Relaxed structures: BiI3 on SnS

In the stack, the two sheets are strained by up to about 3% to share a cell.

The stack (Bi12I36S34Sn34), relaxed in r2SCAN+rVV10:
116
Lattice="12.8908 0 0 0.0043 22.924 0 0 0 24.1352" pbc="T T F"
Sn 2.566 1.159 7.03
Sn 11.67 2.501 7.023
Sn 7.883 3.852 7.018
Sn 4.074 5.209 7.021
Sn 0.292 6.553 7.022
Sn 9.396 7.906 7.019
Sn 5.595 9.257 7.014
Sn 1.816 10.598 7.023
Sn 10.911 11.948 7.023
Sn 7.111 13.3 7.008
Sn 3.322 14.639 7.019
Sn 12.425 15.989 7.025
Sn 8.636 17.338 7.003
Sn 4.845 18.68 7.02
Sn 1.054 20.036 7.032
Sn 10.153 21.377 7.013
Sn 6.361 22.728 7.007
S 6.914 6.93 7.339
S 0.093 0.191 7.428
S 9.191 1.535 7.402
S 5.4 2.892 7.368
S 1.601 4.238 7.402
S 10.707 5.586 7.387
S 3.126 8.285 7.408
S 12.232 9.636 7.416
S 8.433 10.979 7.37
S 4.641 12.331 7.417
S 0.848 13.676 7.425
S 9.949 15.021 7.393
S 6.162 16.369 7.411
S 2.37 17.722 7.419
S 11.469 19.066 7.421
S 7.68 20.419 7.421
S 3.882 21.764 7.384
S 6.532 0.174 9.542
S 7.287 13.674 9.544
S 8.809 17.716 9.537
S 10.336 21.756 9.546
S 2.751 1.539 9.571
S 11.846 2.878 9.56
S 8.052 4.222 9.56
S 4.256 5.58 9.565
S 0.471 6.937 9.563
S 9.556 8.279 9.567
S 5.773 9.626 9.556
S 1.987 10.98 9.563
S 11.077 12.329 9.566
S 3.506 15.02 9.556
S 12.601 16.371 9.565
S 5.026 19.058 9.557
S 1.238 20.419 9.57
Sn 9.011 1.14 9.934
Sn 5.24 2.509 9.902
Sn 1.44 3.868 9.944
Sn 10.528 5.189 9.922
Sn 6.74 6.566 9.875
Sn 2.95 7.91 9.948
Sn 12.032 9.241 9.947
Sn 8.247 10.613 9.902
Sn 9.756 14.655 9.931
Sn 3.73 21.393 9.925
Sn 4.46 11.953 9.957
Sn 0.66 13.289 9.961
Sn 5.978 16 9.953
Sn 2.188 17.334 9.956
Sn 11.284 18.691 9.959
Sn 7.502 20.023 9.953
Sn 12.807 22.732 9.962
I 0.295 2.735 13.497
I 4.577 2.677 13.521
I 8.915 2.704 13.514
I 2.473 6.473 13.488
I 11.049 6.53 13.534
I 4.593 10.303 13.483
I 8.934 10.302 13.523
I 0.33 10.413 13.474
I 2.488 14.14 13.477
I 11.066 14.118 13.518
I 6.763 14.196 13.482
I 8.926 17.947 13.475
I 0.315 18.036 13.481
I 4.599 17.957 13.478
I 2.435 21.787 13.536
I 11.035 21.772 13.482
I 6.751 21.873 13.472
I 6.755 6.561 13.556
Bi 4.59 0.173 15.336
Bi 8.912 0.17 15.316
Bi 2.459 3.993 15.335
Bi 11.038 3.996 15.335
Bi 4.591 7.818 15.335
Bi 2.471 11.631 15.318
Bi 11.054 11.636 15.339
Bi 4.591 15.445 15.312
Bi 8.911 15.459 15.32
Bi 2.48 19.268 15.319
Bi 11.045 19.274 15.314
Bi 8.936 7.819 15.361
I 6.754 1.409 17.148
I 11.037 1.487 17.135
I 4.587 5.304 17.145
I 2.459 9.14 17.143
I 8.921 12.948 17.136
I 4.605 12.961 17.139
I 6.769 16.692 17.145
I 2.478 16.766 17.135
I 11.041 16.772 17.132
I 0.307 20.507 17.146
I 4.599 20.585 17.139
I 8.917 20.598 17.133
I 2.466 1.481 17.153
I 0.304 5.237 17.164
I 8.917 5.298 17.156
I 6.742 9.059 17.159
I 11.055 9.128 17.163
I 0.325 12.875 17.156
